Relaxed surfaces of Sr2In2O5 (Ima2)

Miller indices refer to the conventional cell with roughly a = 15.8 Å, b = 6.0 Å, c = 5.8 Å. A slab's termination, or an adsorbate's site, needn't be the most stable one. Unless it was free, the lattice is the bulk crystal's, which may come from another functional.

A (211) slab (20 In, 50 O and 20 Sr atoms), relaxed in r2SCAN+rVV10 with the first 36 atoms held:
90
Lattice="8.3883 0 0 -0.1664 8.9452 0 0 0 33.1942" pbc="T T F"
O 2.088 6.771 13.209
In 1.774 2.568 13.26
O 6.282 7.234 13.454
In 6.515 2.321 13.725
O 6.24 4.325 13.712
Sr 4.068 8.514 14.09
O 2.734 4.015 14.296
Sr 0.087 8.419 14.271
O 0.091 1.97 14.387
O 0.127 5.765 15.105
In 2.214 6.017 15.19
In 6.409 6.017 15.19
O 5.308 1.51 15.255
O 4.321 6.228 15.35
O 2.046 8.19 15.761
Sr 4.235 3.563 16.208
O 6.928 7.88 16.345
Sr 0.254 3.467 16.389
O 6.449 4.807 16.911
In 6.134 0.604 16.963
O 2.255 5.27 17.157
In 2.487 0.358 17.427
O 2.213 2.362 17.414
Sr 0.04 6.551 17.793
O 7.095 2.052 17.998
Sr 4.448 6.455 17.973
O 4.452 0.007 18.089
O 4.488 3.802 18.807
In 2.381 4.053 18.893
In 6.575 4.053 18.893
O 1.113 8.492 18.957
O 0.294 4.265 19.053
O 6.407 6.226 19.463
Sr 0.207 1.599 19.91
O 2.901 5.916 20.048
Sr 4.614 1.503 20.091
O 8.353 0.554 7.73
O 4.166 0.849 7.671
In 6.283 1.124 7.893
In 2.036 1.275 7.924
O 5.707 6.016 8.032
O 1.413 3.091 8.545
Sr 7.853 7.111 8.828
Sr 3.97 7.47 8.805
O 6.349 2.667 9.25
In 5.706 4.591 9.441
O 6.073 8.729 9.49
O 2.256 0.324 9.726
O 1.736 6.34 9.818
In 2.047 4.334 10
Sr 8.285 1.54 10.395
Sr 4.34 1.498 10.627
O 4.007 4.009 10.604
O 6.658 5.878 10.783
O 4.13 7.686 11.353
In 2.017 7.946 11.413
In 6.234 7.942 11.494
O 0.916 3.49 11.588
O -0.047 8.217 11.587
O 6.214 1.131 12.125
Sr 8.246 5.502 12.544
O 2.712 0.883 12.631
Sr 4.314 5.426 12.642
O 2.38 2.902 20.657
In 1.944 7.593 20.655
O 6.633 3.305 20.884
O 6.568 0.381 21.069
In 6.74 7.334 21.129
Sr 4.454 4.565 21.498
O 3.096 0.118 21.615
Sr 0.407 4.53 21.591
O 0.298 7.053 21.817
O 0.42 1.936 22.538
In 6.717 1.945 22.611
In 2.505 2.005 22.589
O 4.595 2.249 22.628
O 5.603 6.51 22.701
O 2.244 4.259 23.277
Sr 4.452 8.589 23.481
O 6.809 3.647 23.92
Sr 0.404 8.398 24.064
O 6.629 0.75 24.386
In 6.447 5.599 24.424
In 2.713 5.742 24.543
O 2.619 7.669 24.614
O 2.475 1.644 24.671
Sr 0.55 3.121 24.824
O 0.02 5.962 24.874
Sr 4.731 2.644 25.025
O 4.578 5.079 25.254
